Relaxed crystal structures

Cd2PCl (I-42d), relaxed in HSE06+D3:
{"group": "I-42d", "cell": {"a": 5.865, "c": 12.498}, "sites": [["P", "4a", 0, 0, 0], ["Cl", "4b", 0, 0, 0.5], ["Cd", "8d", 0.2029, 0.25, 0.125]]}

Cd(OH)Cl (P63mc), relaxed in HSE06+D3:
{"group": "P6_3mc", "cell": {"a": 3.664, "c": 10.066}, "sites": [["Cd", "2b", "1/3", "2/3", 0], ["Cl", "2b", "1/3", "2/3", 0.3315], ["O", "2a", 0, 0, 0.0776], ["H", "2a", 0, 0, 0.1734]]}

Cd(OH)Cl (P-3m1), relaxed in HSE06+D3:
{"group": "P-3m1", "cell": {"a": 3.644, "c": 10.433}, "sites": [["Cd", "2c", 0, 0, 0.2135], ["Cl", "2d", "2/3", "1/3", 0.3584], ["O", "2d", "1/3", "2/3", 0.1134], ["H", "2d", "1/3", "2/3", 0.0213]]}

Cd(OH)Cl (R-3m), relaxed in HSE06+D3:
{"group": "R-3m", "cell": {"a": 3.643, "c": 63.903}, "sites": [["Cd", "6c", 0, 0, 0.0348], ["Cd", "6c", 0, 0, 0.7864], ["Cl", "6c", 0, 0, 0.7252], ["Cl", "6c", 0, 0, 0.1435], ["O", "6c", 0, 0, 0.3518], ["O", "6c", 0, 0, 0.437], ["H", "6c", 0, 0, 0.3368], ["H", "6c", 0, 0, 0.422]]}

Cd4(SH)S3Cl (P21/m), relaxed in HSE06+D3:
{"group": "P2_1/m", "cell": {"a": 4.119, "b": 4.118, "c": 27.483, "beta": 89.13}, "sites": [["H", "2e", 0.5873, 0.25, 0.0321], ["S", "2e", 0.272, 0.25, 0.0454], ["Cd", "2e", 0.292, 0.75, 0.0988], ["S", "2e", 0.786, 0.75, 0.1516], ["Cd", "2e", 0.7799, 0.25, 0.2043], ["S", "2e", 0.2747, 0.25, 0.257], ["Cd", "2e", 0.2694, 0.75, 0.3096], ["S", "2e", 0.7641, 0.75, 0.3623], ["Cd", "2e", 0.7587, 0.25, 0.4146], ["Cl", "2e", 0.2536, 0.25, 0.4648]]}

Cd6(OH)S5Cl (P21/m), relaxed in HSE06+D3:
{"group": "P2_1/m", "cell": {"a": 4.14, "b": 4.1, "c": 36.542, "beta": 92.45}, "sites": [["H", "2e", 0.4248, 0.25, 0.0206], ["O", "2e", 0.1933, 0.25, 0.0178], ["Cd", "2e", 0.0531, 0.75, 0.0403], ["S", "2e", 0.5803, 0.75, 0.08], ["Cd", "2e", 0.6094, 0.25, 0.12], ["S", "2e", 0.1231, 0.25, 0.1592], ["Cd", "2e", 0.137, 0.75, 0.1991], ["S", "2e", 0.6519, 0.75, 0.2384], ["Cd", "2e", 0.667, 0.25, 0.2782], ["S", "2e", 0.1818, 0.25, 0.3175], ["Cd", "2e", 0.1967, 0.75, 0.3574], ["S", "2e", 0.7115, 0.75, 0.3967], ["Cd", "2e", 0.7262, 0.25, 0.4364], ["Cl", "2e", 0.2403, 0.25, 0.4738]]}

Cd5(OH)S4Cl (P21/m), relaxed in HSE06+D3:
{"group": "P2_1/m", "cell": {"a": 4.147, "b": 4.099, "c": 30.724, "beta": 92.92}, "sites": [["H", "2e", 0.4257, 0.25, 0.0245], ["O", "2e", 0.1944, 0.25, 0.0211], ["Cd", "2e", 0.056, 0.75, 0.0479], ["S", "2e", 0.5861, 0.75, 0.0951], ["Cd", "2e", 0.618, 0.25, 0.1427], ["S", "2e", 0.1344, 0.25, 0.1892], ["Cd", "2e", 0.1511, 0.75, 0.2367], ["S", "2e", 0.6688, 0.75, 0.2833], ["Cd", "2e", 0.6867, 0.25, 0.3308], ["S", "2e", 0.2042, 0.25, 0.3775], ["Cd", "2e", 0.2218, 0.75, 0.4247], ["Cl", "2e", 0.7385, 0.75, 0.469]]}

Cd5Zn(OH)S5Cl (P21/m), relaxed in HSE06+D3:
{"group": "P2_1/m", "cell": {"a": 4.059, "b": 4.025, "c": 36.603, "beta": 92.3}, "sites": [["H", "2e", 0.4422, 0.25, 0.0194], ["O", "2e", 0.206, 0.25, 0.0168], ["Cd", "2e", 0.0581, 0.75, 0.0408], ["S", "2e", 0.5853, 0.75, 0.0817], ["Cd", "2e", 0.617, 0.25, 0.1226], ["S", "2e", 0.1302, 0.25, 0.163], ["Cd", "2e", 0.1433, 0.75, 0.2039], ["S", "2e", 0.658, 0.75, 0.2443], ["Zn", "2e", 0.6702, 0.25, 0.2778], ["S", "2e", 0.1822, 0.25, 0.3108], ["Cd", "2e", 0.1969, 0.75, 0.3517], ["S", "2e", 0.7115, 0.75, 0.3922], ["Cd", "2e", 0.726, 0.25, 0.4329], ["Cl", "2e", 0.24, 0.25, 0.4717]]}

Cd5Zn(OH)S5Cl (P21/m), relaxed in HSE06+D3:
{"group": "P2_1/m", "cell": {"a": 4.082, "b": 4.1, "c": 36.024, "beta": 92.76}, "sites": [["H", "2e", 0.3431, 0.25, 0.0266], ["O", "2e", 0.1094, 0.25, 0.0218], ["Zn", "2e", 0.0173, 0.75, 0.0339], ["S", "2e", 0.5497, 0.75, 0.0679], ["Cd", "2e", 0.5878, 0.25, 0.1088], ["S", "2e", 0.1029, 0.25, 0.1494], ["Cd", "2e", 0.1177, 0.75, 0.1899], ["S", "2e", 0.6351, 0.75, 0.2306], ["Cd", "2e", 0.6525, 0.25, 0.2711], ["S", "2e", 0.1698, 0.25, 0.3118], ["Cd", "2e", 0.187, 0.75, 0.3523], ["S", "2e", 0.7044, 0.75, 0.3931], ["Cd", "2e", 0.7216, 0.25, 0.4334], ["Cl", "2e", 0.2382, 0.25, 0.4723]]}

Cd5Zn(OH)S5Cl (Cm), relaxed in HSE06+D3:
{"group": "Im", "cell": {"a": 4.049, "b": 3.969, "c": 37.409, "beta": 89.79}, "sites": [["O", "2a", 0.037, 0, 0.9774], ["H", "2a", 0.2479, 0, 0.9655], ["Cd", "2a", 0.5152, 0, 0.0828], ["S", "2a", 0.0129, 0, 0.1232], ["Cd", "2a", 0.5081, 0, 0.2437], ["S", "2a", 0.0067, 0, 0.284], ["Zn", "2a", 0.5024, 0, 0.3968], ["Cl", "2a", 0.0021, 0, 0.4287], ["Cd", "2a", 0.499, 0, 0.5029], ["S", "2a", 0.0053, 0, 0.5428], ["Cd", "2a", 0.5103, 0, 0.6633], ["S", "2a", 0.0091, 0, 0.7036], ["Cd", "2a", 0.505, 0, 0.8241], ["S", "2a", 0.0038, 0, 0.8645]]}

Cd5Zn(OH)S5Cl (Pm), relaxed in HSE06+D3:
{"group": "Pm", "cell": {"a": 4.082, "b": 4.1, "c": 36.02, "beta": 92.76}, "sites": [["H", "1a", 0.3431, 0, 0.0266], ["O", "1a", 0.1094, 0, 0.0218], ["Zn", "1b", 0.0173, 0.5, 0.0339], ["S", "1b", 0.5498, 0.5, 0.0679], ["Cd", "1a", 0.5888, 0, 0.1088], ["S", "1a", 0.1039, 0, 0.1495], ["Cd", "1b", 0.1188, 0.5, 0.1899], ["S", "1b", 0.6363, 0.5, 0.2307], ["Cd", "1a", 0.6537, 0, 0.2711], ["S", "1a", 0.1709, 0, 0.3118], ["Cd", "1b", 0.188, 0.5, 0.3523], ["S", "1b", 0.7053, 0.5, 0.393], ["Cd", "1a", 0.7223, 0, 0.4335], ["S", "1a", 0.2396, 0, 0.4742], ["Cd", "1b", 0.2566, 0.5, 0.5147], ["S", "1b", 0.774, 0.5, 0.5555], ["Cd", "1a", 0.7908, 0, 0.5958], ["Cl", "1a", 0.3074, 0, 0.6347], ["Cl", "1b", 0.8306, 0.5, 0.69], ["Cd", "1b", 0.3471, 0.5, 0.729], ["S", "1a", 0.3642, 0, 0.7692], ["Cd", "1a", 0.8816, 0, 0.81], ["S", "1b", 0.8963, 0.5, 0.8505], ["Cd", "1b", 0.4114, 0.5, 0.8912], ["S", "1a", 0.45, 0, 0.932], ["Zn", "1a", 0.9825, 0, 0.966], ["O", "1b", 0.8903, 0.5, 0.9782], ["H", "1b", 0.6566, 0.5, 0.9734]]}
